Relaxed crystal structures

CdGeAs2 (I-42d), relaxed in HSE06+D3:
{"group": "I-42d", "cell": {"a": 5.903, "c": 11.126}, "sites": [["Cd", "4a", 0, 0, 0], ["Ge", "4b", 0, 0, 0.5], ["As", "8d", 0.2785, 0.25, 0.125]]}

CdSiP2 (I-42d), relaxed in HSE06+D3:
{"group": "I-42d", "cell": {"a": 5.627, "c": 10.341}, "sites": [["Cd", "4a", 0, 0, 0], ["Si", "4b", 0, 0, 0.5], ["P", "8d", 0.2956, 0.25, 0.125]]}
